Relaxed structures from a DFT study of a Ga vacancy near the interface of Al2O3 on GaN(0001)

They can include metastable forms and reference structures, such as a clean host or a free molecule. Learned potentials proposed many of the starting structures, and made any amorphous part.

A periodic cell (Al104Ga149H8N150O158, charge -1, net moment 2 μB), relaxed in HSE06:
569
Lattice="11.037 11.47 0 -11.92 11.47 0 -0.3313 -0.3754 23.6772" pbc="T T T"
N -3.617 5.501 0.041
N 0.794 10.09 0.028
N -4.058 16.971 0.041
N 0.35 21.562 0.04
N 2.526 4.006 0.079
N -0.523 4.787 0.121
N -4.519 8.558 0.149
N 6.964 8.557 0.148
N -3.179 13.93 0.11
N 8.301 13.93 0.116
N 2.085 15.482 0.072
N -0.965 16.26 0.118
N 0.336 1.69 0.198
N 4.75 6.267 0.164
N 1.685 7.063 0.247
N -7.575 9.369 0.188
N 3.908 9.367 0.177
N -5.383 11.645 0.233
N 6.101 11.647 0.227
N -0.105 13.163 0.184
N 4.306 17.741 0.17
N -1.433 7.834 0.284
N -2.324 10.892 0.274
N 9.155 10.892 0.282
N 1.242 18.538 0.256
N -1.875 19.306 0.291
Ga -8.935 10.63 0.745
Ga 2.548 10.631 0.731
Ga -6.761 12.957 0.676
Ga 4.721 12.957 0.669
Ga -9.762 13.668 0.707
Ga 1.719 13.67 0.69
Ga -4.564 15.212 0.673
Ga 6.913 15.212 0.675
Ga 3.869 15.944 0.75
Ga -1.003 3.013 0.775
Ga 1.225 5.245 0.799
Ga -1.9 6.006 0.799
Ga -4.923 6.754 0.772
Ga 3.483 7.577 0.81
Ga 0.343 8.359 0.825
Ga -5.811 9.831 0.827
Ga 5.67 9.833 0.821
Ga -0.511 11.342 0.787
Ga -3.62 12.204 0.845
Ga -1.444 14.484 0.764
Ga -7.608 15.943 0.751
Ga 0.783 16.716 0.799
Ga -2.342 17.477 0.801
Ga -5.364 18.224 0.77
Ga 3.039 19.047 0.821
Ga -0.1 19.83 0.836
Ga -0.956 22.811 0.801
Ga -2.794 9.085 0.874
Ga 8.684 9.086 0.885
Ga 7.858 12.204 0.854
N 2.113 2.207 2.675
N -0.976 2.979 2.724
N 4.308 4.495 2.712
N 1.228 5.265 2.738
N -1.865 6.018 2.747
N -4.947 6.792 2.73
N 6.532 6.792 2.728
N 3.441 7.565 2.74
N -8.938 10.627 2.709
N 2.545 10.629 2.689
N -0.524 11.382 2.727
N 10.954 11.38 2.742
N -6.735 12.917 2.664
N 4.749 12.919 2.653
N 1.674 13.682 2.654
N -1.419 14.452 2.712
N -4.523 15.204 2.673
N 6.956 15.205 2.673
N 3.867 15.966 2.71
N 0.787 16.739 2.74
N 0.356 8.334 2.757
N -2.757 9.094 2.794
N 8.724 9.096 2.806
N -5.83 9.86 2.762
N 5.652 9.861 2.752
N -3.633 12.168 2.77
N 7.847 12.167 2.778
N -2.306 17.491 2.75
N 2.996 19.038 2.757
N -0.087 19.806 2.769
Ga -8.488 12.411 3.345
Ga 2.994 12.415 3.332
Ga -0.082 13.18 3.34
Ga -6.279 14.692 3.333
Ga 5.199 14.689 3.334
Ga 0.353 1.703 3.362
Ga 2.55 3.982 3.363
Ga -0.535 4.756 3.39
Ga -3.636 5.503 3.361
Ga 4.763 6.28 3.358
Ga 1.68 7.047 3.382
Ga -1.421 7.808 3.378
Ga -4.52 8.573 3.404
Ga 6.955 8.575 3.407
Ga -7.609 9.362 3.373
Ga 3.872 9.361 3.364
Ga 0.805 10.12 3.384
Ga -2.301 10.887 3.381
Ga 9.178 10.889 3.401
Ga -5.411 11.661 3.367
Ga 6.064 11.659 3.37
Ga -3.19 13.959 3.368
Ga 8.285 13.96 3.373
Ga 2.109 15.451 3.359
Ga -0.976 16.225 3.386
Ga -4.079 16.974 3.359
Ga 4.323 17.747 3.359
Ga 1.232 18.518 3.395
Ga -1.862 19.278 3.391
Ga 0.354 21.587 3.404
N 0.349 1.697 5.319
N 2.542 3.988 5.32
N -0.532 4.756 5.343
N -3.625 5.522 5.311
N 4.761 6.291 5.309
N 1.672 7.044 5.323
N -1.417 7.813 5.323
N -4.509 8.591 5.346
N 6.968 8.59 5.345
N 3.873 9.35 5.295
N -7.611 9.361 5.324
N 0.793 10.114 5.324
N -2.298 10.88 5.322
N 9.185 10.885 5.346
N -5.4 11.655 5.315
N 6.074 11.654 5.315
N -8.495 12.41 5.303
N 2.985 12.424 5.27
N -0.085 13.178 5.289
N -3.174 13.941 5.324
N 8.301 13.944 5.327
N -6.274 14.697 5.293
N 5.205 14.699 5.29
N 2.102 15.461 5.315
N -0.974 16.223 5.338
N -4.068 16.988 5.31
N 4.321 17.765 5.311
N 1.225 18.516 5.342
N -1.855 19.281 5.339
N 0.344 21.58 5.347
Ga 4.317 4.505 5.929
Ga 0.357 8.341 5.94
Ga -0.515 11.389 5.926
Ga -6.732 12.921 5.949
Ga 3.877 15.971 5.926
Ga -0.089 -0.08 5.995
Ga 2.105 2.207 5.976
Ga -0.969 2.969 5.982
Ga 1.23 5.272 5.993
Ga -1.863 6.034 5.969
Ga -4.945 6.798 5.951
Ga 6.532 6.799 5.95
Ga -8.044 7.569 5.953
Ga 3.435 7.579 5.952
Ga -2.727 9.095 5.97
Ga 8.743 9.094 5.976
Ga -5.842 9.872 5.958
Ga 5.623 9.87 5.97
Ga -8.933 10.633 5.976
Ga 2.564 10.642 5.999
Ga -3.625 12.151 5.96
Ga 7.841 12.153 5.964
Ga 4.736 12.918 5.957
Ga 1.672 13.67 5.969
Ga -1.402 14.433 5.977
Ga -4.509 15.209 5.951
Ga 6.965 15.212 5.953
Ga 0.788 16.732 5.989
Ga -2.307 17.496 5.965
Ga -0.096 19.794 5.988
N 2.635 10.673 7.849
N -0.7 11.565 7.835
N 2.097 2.202 7.936
N -0.957 2.957 7.941
N -4.059 3.749 7.899
N 4.316 4.514 7.872
N -1.875 6.022 7.919
N -4.936 6.818 7.895
N 6.548 6.811 7.893
N -8.05 7.578 7.902
N 3.435 7.575 7.898
N 0.288 8.083 7.852
N -2.718 9.091 7.923
N -5.848 9.884 7.905
N 5.648 9.872 7.908
N -8.945 10.632 7.924
N -11.993 11.379 7.95
N -3.634 12.141 7.912
N 7.853 12.143 7.914
N -6.747 12.925 7.895
N 4.746 12.946 7.895
N 1.666 13.684 7.927
N -1.396 14.433 7.937
N -4.502 15.209 7.899
N 3.876 15.992 7.869
N -2.309 17.495 7.914
N -0.09 19.786 7.941
N -3.147 20.561 7.923
N 1.224 5.259 7.963
N 0.781 16.735 7.96
Ga -2.743 2.456 8.536
Ga 2.575 3.98 8.547
Ga -6.708 6.303 8.491
Ga 4.773 6.31 8.489
Ga -4.506 8.617 8.519
Ga 6.978 8.62 8.513
Ga -7.615 9.367 8.54
Ga 3.81 9.404 8.531
Ga 6.055 11.671 8.544
Ga -3.174 13.923 8.536
Ga -6.282 14.709 8.503
Ga 5.196 14.707 8.504
Ga 2.14 15.448 8.544
Ga 0.349 1.674 8.63
Ga -0.569 4.755 8.582
Ga -3.638 5.528 8.561
Ga 1.719 7.059 8.61
Ga -1.447 7.793 8.625
Ga -10.688 10.087 8.612
Ga -2.31 10.861 8.607
Ga 9.191 10.883 8.574
Ga -5.413 11.676 8.553
Ga -8.498 12.405 8.584
Ga 2.964 12.357 8.572
Ga -1.01 16.226 8.578
Ga -4.073 16.998 8.554
Ga 1.239 18.528 8.575
Ga -1.852 19.262 8.582
Ga -0.052 13.172 8.655
N -6.693 6.324 10.414
N 4.785 6.32 10.413
N -4.487 8.669 10.45
N 6.995 8.666 10.446
N -6.286 14.728 10.429
N 5.192 14.731 10.429
N -2.738 2.46 10.473
N 2.601 3.974 10.509
N -3.666 5.533 10.522
N -7.625 9.379 10.481
N 3.856 9.376 10.478
N -2.267 10.889 10.535
N 9.22 10.887 10.522
N -5.433 11.72 10.498
N 6.047 11.72 10.498
N -8.522 12.399 10.54
N 2.956 12.395 10.539
N -3.177 13.929 10.472
N 2.161 15.449 10.507
N -4.102 17.003 10.516
N -1.846 19.225 10.537
N 0.346 1.639 10.629
N -0.602 4.744 10.557
N 1.704 7.017 10.573
N -1.418 7.746 10.558
N -10.673 10.021 10.578
N -0.091 13.111 10.629
N -1.042 16.216 10.551
N 1.26 18.502 10.56
N 0.789 9.984 10.713
Ga -4.09 3.719 11.05
Ga 1.223 5.217 11.012
Ga 5.62 9.922 11.044
Ga -4.525 15.19 11.048
Ga 0.785 16.685 11.002
Ga -1.007 2.931 11.141
Ga 4.378 4.561 11.07
Ga -4.962 6.873 11.075
Ga 6.515 6.873 11.061
Ga -7.984 7.588 11.084
Ga 3.491 7.6 11.083
Ga -2.697 9.113 11.107
Ga 8.773 9.111 11.085
Ga -5.843 9.925 11.059
Ga -1.44 14.395 11.139
Ga 3.938 16.027 11.071
Ga 2.123 2.217 11.209
Ga -8.938 10.618 11.208
Ga 2.486 10.594 11.177
Ga -3.636 12.147 11.168
Ga 7.834 12.144 11.159
Ga -6.768 12.993 11.16
Ga 4.694 12.989 11.156
Ga 1.691 13.674 11.211
Ga -0.1 19.708 11.248
Ga -1.945 6.021 11.279
Ga 0.353 8.267 11.259
Ga -0.475 11.232 11.286
Ga -11.989 11.272 11.291
Ga -2.383 17.491 11.266
H -3.625 12.128 12.708
H 7.893 12.12 12.699
O 1.088 5.03 12.845
O -4.882 7.398 12.839
O 6.596 7.376 12.83
O 0.646 16.512 12.834
O -7.588 7.513 12.886
O 3.894 7.498 12.886
O -2.403 8.976 12.938
O -6.141 9.997 12.876
O 5.353 9.977 12.872
O -7.106 13.391 12.936
O 4.367 13.428 12.93
O -4.604 14.846 12.874
O 6.877 14.855 12.877
O -7.168 16.232 12.924
O 4.323 16.257 12.92
O -2.837 20.434 12.917
O 1.836 2.462 13.054
O -1.09 3.004 13.082
O -2.451 6.133 13.141
O -8.918 10.845 13.098
O 2.57 10.872 13.123
O 1.395 13.948 13.055
O -1.53 14.482 13.079
O -2.88 17.608 13.131
O -0.683 22.182 13.091
O 0.204 7.848 13.205
O -0.303 10.78 13.168
O -0.213 19.334 13.163
Al -3.323 7.68 13.675
Al -6.32 14.767 13.741
Al 5.158 14.786 13.739
Al -3.77 19.144 13.655
Al 0.499 3.593 13.793
Al -6.174 8.385 13.806
Al 5.307 8.367 13.795
Al 0.062 15.068 13.784
Al -2.76 2.904 13.884
Al 4.026 6.067 13.916
Al 0.825 6.378 13.95
Al -7.305 10.894 13.932
Al 4.18 10.861 13.92
Al -3.198 14.369 13.884
Al 3.588 17.547 13.917
Al 0.391 17.856 13.936
Al -0.894 9.236 14.063
Al -1.347 20.68 14.06
Al -10.349 11.143 14.308
Al 1.134 11.161 14.31
Al -9.099 13.875 14.547
Al 2.382 13.896 14.548
O -0.302 5.228 14.834
O 2.426 6.195 14.764
O 6.975 8.61 14.848
O -3.263 12.797 14.754
O 8.202 12.801 14.75
O -0.739 16.719 14.824
O 1.984 17.68 14.756
Al -2.154 5.734 14.918
O -4.511 8.622 14.863
Al -2.584 17.208 14.91
O -7.224 9.424 14.971
O 4.267 9.401 14.971
O -6.398 11.942 15.014
O 5.071 11.93 15.001
O -7.803 15.044 15.009
O 3.669 15.081 15.008
O 5.091 6.846 15.056
O -6.396 6.868 15.061
O -1.866 7.61 15.119
O -2.277 19.093 15.104
O 0.406 0.787 15.17
O -2.515 4.015 15.188
O -2.028 10.243 15.249
O 9.443 10.246 15.21
O -8.894 12.225 15.236
O -0.009 12.275 15.209
O -5.266 14.444 15.223
O 6.199 14.446 15.225
O -2.948 15.489 15.18
O 0.267 21.104 15.238
O 0.722 9.651 15.25
O 2.578 12.269 15.272
O 1.336 3.147 15.369
Al -1.758 11.971 15.36
Al 9.692 11.972 15.363
O 0.892 14.65 15.368
Al -4.899 12.638 15.586
Al 6.562 12.637 15.573
O -3.963 5.934 15.677
O -4.389 17.409 15.668
Al -3.514 9.636 15.949
Al 7.965 9.632 15.931
Al -4.979 7.322 16.126
Al 6.502 7.317 16.118
Al -4.024 4.214 16.297
Al -4.456 15.688 16.288
Al 2.416 6.481 16.512
O 7.25 11.085 16.539
Al -7.427 12.312 16.499
Al 4.038 12.314 16.49
Al 1.978 17.963 16.505
Al 0.612 1.962 16.637
Al -0.173 5.047 16.631
O -4.239 11.086 16.552
Al 0.181 13.452 16.645
Al -0.599 16.529 16.621
Al 4.066 9.149 16.657
Al -7.411 9.159 16.658
Al -7.572 15.422 16.733
Al 3.902 15.434 16.736
O -1.159 1.428 16.841
O -8.898 8.22 16.842
O -1.599 12.915 16.84
O 0.751 6.457 16.916
O 2.577 8.21 16.851
Al 0.978 9.116 16.894
O 0.308 17.958 16.901
Al 0.531 20.571 16.89
O -1.754 5.818 16.974
Al -1.869 7.602 17.022
O -2.186 17.292 16.966
Al -2.303 19.075 17.017
O -3.515 8.275 17.097
O 7.971 8.275 17.081
O -5.776 12.905 17.201
O 5.698 12.895 17.19
O 5.325 8.047 17.348
O -8.107 13.833 17.3
O 3.378 13.847 17.307
O 3.238 5.211 17.419
O -6.158 8.055 17.352
O -0.703 8.88 17.444
O -5.997 15.981 17.375
O 5.477 15.984 17.384
O 2.79 16.694 17.419
O -1.153 20.365 17.439
O -0.037 3.538 17.515
O 3.969 10.747 17.453
O -7.507 10.752 17.461
O -0.46 15.03 17.519
O -2.978 3.812 17.78
O -3.416 15.288 17.774
Al -1.916 2.455 18.024
Al -2.364 13.926 18.026
Al -4.78 11.831 18.069
Al 6.703 11.827 18.057
O -10.43 12.861 18.123
O 1.051 12.886 18.15
O -9.932 9.855 18.477
O 1.552 9.862 18.481
Al -2.419 5.351 18.702
O 8.048 12.646 18.745
Al -2.856 16.824 18.697
O -3.432 12.649 18.751
O -1.784 7.215 19.012
Al -8.615 13.796 18.988
Al 2.859 13.8 18.99
O -2.223 18.688 19.004
Al -6.416 7.683 19.067
Al 5.068 7.68 19.063
Al -1.209 9.299 19.119
Al -1.653 20.771 19.118
O -5.578 10.794 19.249
O 5.902 10.793 19.24
Al -10.398 11.449 19.209
Al 1.083 11.455 19.215
Al -6.028 16.11 19.201
Al 5.448 16.112 19.207
Al 4.083 10.653 19.346
O -0.637 11.018 19.313
O -1.081 22.488 19.318
Al 0.303 3.46 19.388
O 2.128 3.676 19.352
Al 2.928 5.319 19.373
O -6.833 6.017 19.425
O 4.648 6.013 19.424
O -7.743 8.816 19.428
O 3.742 8.812 19.422
O -2.799 10.117 19.365
O 8.678 10.117 19.366
Al -7.397 10.653 19.356
Al -0.135 14.932 19.385
O 1.691 15.159 19.361
Al 2.483 16.799 19.375
O -0.928 2.192 19.51
O -0.774 4.953 19.459
O 1.674 6.643 19.467
O -1.372 13.668 19.507
O -1.219 16.426 19.466
O 1.226 18.119 19.464
Al 1.938 8.447 19.649
O -8.535 12.074 19.601
O 2.951 12.075 19.6
O -3.945 5.202 19.713
Al -2.067 11.97 19.677
Al 9.407 11.967 19.679
O -7.115 14.749 19.681
O 4.366 14.751 19.688
O -4.384 16.674 19.708
Al 1.491 19.921 19.654
Al -0.198 6.662 19.813
Al -0.643 18.136 19.817
O -4.994 8.102 19.944
O 6.489 8.102 19.941
Al -4.372 9.689 19.867
Al 7.105 9.693 19.869
O 0.112 8.5 20.082
O -0.335 19.973 20.085
O -10.345 11.191 21.14
O 1.136 11.192 21.136
O 0.535 3.62 21.313
O 3.048 5.131 21.302
O -7.51 10.624 21.323
O 3.975 10.622 21.315
O -5.19 13.569 21.35
O 0.092 15.091 21.312
O 2.602 16.613 21.305
O -2.609 12.1 21.409
O 8.867 12.099 21.412
O 6.291 13.575 21.354
O -9.447 8.657 21.473
O 2.037 8.655 21.466
O -8.519 13.754 21.548
O 2.958 13.758 21.544
O -6.113 16.246 21.534
O 5.362 16.253 21.538
O -2.517 3.86 21.59
O -0.699 6.317 21.556
O -4.242 9.758 21.636
O 7.236 9.759 21.637
Al -6.681 14.418 21.565
Al 4.797 14.422 21.565
O -2.96 15.329 21.587
O -1.14 17.792 21.559
Al -3.878 5.132 21.657
O -3.463 6.923 21.727
O -6.656 7.648 21.747
O 4.827 7.643 21.742
O -1.454 9.262 21.737
Al -8.762 11.926 21.678
Al 2.723 11.927 21.67
Al -4.318 16.602 21.654
O -3.901 18.392 21.726
O -1.897 20.734 21.746
Al 0.475 9.594 21.761
Al 0.028 21.066 21.769
Al 2.234 3.643 21.867
Al -0.872 4.52 21.914
Al -4.853 8.071 21.89
Al 6.629 8.07 21.89
Al -3.577 13.607 21.902
Al 7.903 13.608 21.907
Al 1.792 15.119 21.859
Al -1.314 15.992 21.909
Al 4.478 5.897 21.98
Al -7.822 9.008 22.01
Al 3.663 9.007 22.001
Al 4.033 17.371 21.987
Al -1.853 7.525 22.136
Al -2.717 10.476 22.134
Al 8.759 10.477 22.141
Al -2.294 18.997 22.144
H -0.46 12.769 22.842
H -0.017 1.296 22.856
H 1.347 6.713 22.906
H -5.68 11.238 22.892
H 5.808 11.241 22.886
H 0.907 18.19 22.915
N 2.654 11.986 23.642
N -8.829 11.985 23.654
N -6.662 14.338 23.653
N 4.817 14.342 23.65
